Relaxed structures from a DFT study of the etch step (*O)2SiF2 + MeOH(g) → (*O)SiF2(OCH3) + *OH (MeOH breaking the Si-O back bond; once the site has reacted with 1 HF) on amorphous SiO2 with 4.1 OH per nm²

They can include metastable forms, forms that only their symmetry keeps from distorting, and reference structures, such as a clean host or a free molecule. Many lattices were held, and may come from another functional. Learned potentials proposed many of the starting structures, and made any amorphous part.

A slab (1 C, 2 F, 16 H, 60 O and 29 Si atoms), relaxed in r2SCAN+rVV10 with the first 34 atoms held:
108
Lattice="12.0481 0 0 -0.1842 12.0409 0 0 0 27.5" pbc="T T F"
H 6.495 8.504 6
H 1.397 2.37 6.221
H 5.891 4.253 6.189
H 11.44 11.547 6.236
O 0.269 11.59 6.618
O 0.771 2.226 6.933
O 8.161 3.645 7.092
H 10.634 4.226 7.212
Si 6.606 3.958 7.436
Si 6.571 8.685 7.449
Si 0.771 0.764 7.654
O 7.192 10.182 7.744
H 2.94 4.14 7.884
Si 9.444 3.98 8.027
O 5.941 2.668 8.148
O 7.549 7.546 8.092
O 5.076 8.57 8.086
O 2.237 0.405 8.21
O 6.488 5.182 8.481
O 9.145 0.083 8.704
O 11.695 0.874 8.784
O 9.067 5.368 8.81
O 3.884 10.753 8.875
O 9.703 2.679 8.951
Si 7.654 6.183 8.968
Si 7.948 10.878 9
Si 3.326 0.06 9.346
Si 10.2 1.178 9.301
Si 4.285 9.267 9.312
O 8.806 9.659 9.647
O 2.968 8.441 9.835
O 6.863 11.426 10.101
O 5.329 9.28 10.562
O 2.308 11.819 10.685
Si 2.954 4.27 9.348
O 2.977 5.869 9.487
Si 5.348 2.518 9.65
O 4.481 1.15 9.66
O 4.323 3.708 10.002
O 1.724 3.578 10.18
O 7.339 6.472 10.524
Si 2.873 7.02 10.585
O 6.581 2.66 10.688
O 10.274 1.048 10.905
Si 9.262 9.519 11.199
O 1.454 6.794 11.339
O 10.805 9.911 11.403
O 4.173 7.033 11.568
Si 1.288 3.25 11.72
Si 7.143 11.526 11.712
O 11.724 3.087 11.774
O 9.016 8.031 11.751
O 9.042 3.154 11.896
Si 4.99 8.408 11.92
Si 10.38 2.217 12.029
Si 7.53 2.531 11.996
Si 7.687 7.128 11.951
O 7.795 0.951 12.146
O 8.357 10.531 12.071
Si 2.053 0.27 12.153
O 2.035 1.897 12.245
O 0.362 11.781 12.327
O 6.437 8.015 12.509
O 1.706 4.525 12.663
Si 11.622 10.424 12.691
O 5.942 11.192 12.75
Si 1.224 6.078 12.776
O 4.004 9.234 12.892
O 8.008 6.027 13.07
O 0.562 9.214 13.099
O 6.763 3.053 13.319
O 11.746 6.126 13.338
O 2.792 11.601 13.279
O 10.439 1.524 13.483
O 2.04 7.045 13.818
H 7.256 3.631 13.944
O 10.646 10.898 13.911
Si 3.436 10.283 13.986
Si 1.28 8.413 14.32
H 6.579 1.466 14.374
Si 6.084 11.245 14.4
Si 10.754 0.361 14.548
Si 8.268 6.146 14.672
O 6.642 0.676 14.943
Si 11.312 6.513 14.879
O 9.735 6.783 14.941
O 2.351 9.473 14.91
O 4.635 10.761 14.944
O 7.164 10.157 14.951
H 8.075 10.471 15.012
O 8.125 4.589 15.117
O 0.093 0.789 15.274
O 0.102 7.867 15.304
H 7.123 7.993 15.285
O 7.161 7.035 15.431
O 9.522 0.28 15.605
H 8.59 4.116 15.819
O 11.59 5.288 15.903
H 0.365 0.319 16.066
H 0.439 4.988 16.062
O 8.309 2.38 16.816
Si 8.96 0.911 16.969
H 6.754 3.696 17.063
H 6.291 1.98 17.171
C 7.05 2.717 17.438
F 7.743 11.953 17.608
F 10.183 1 17.97
H 7.168 2.762 18.523
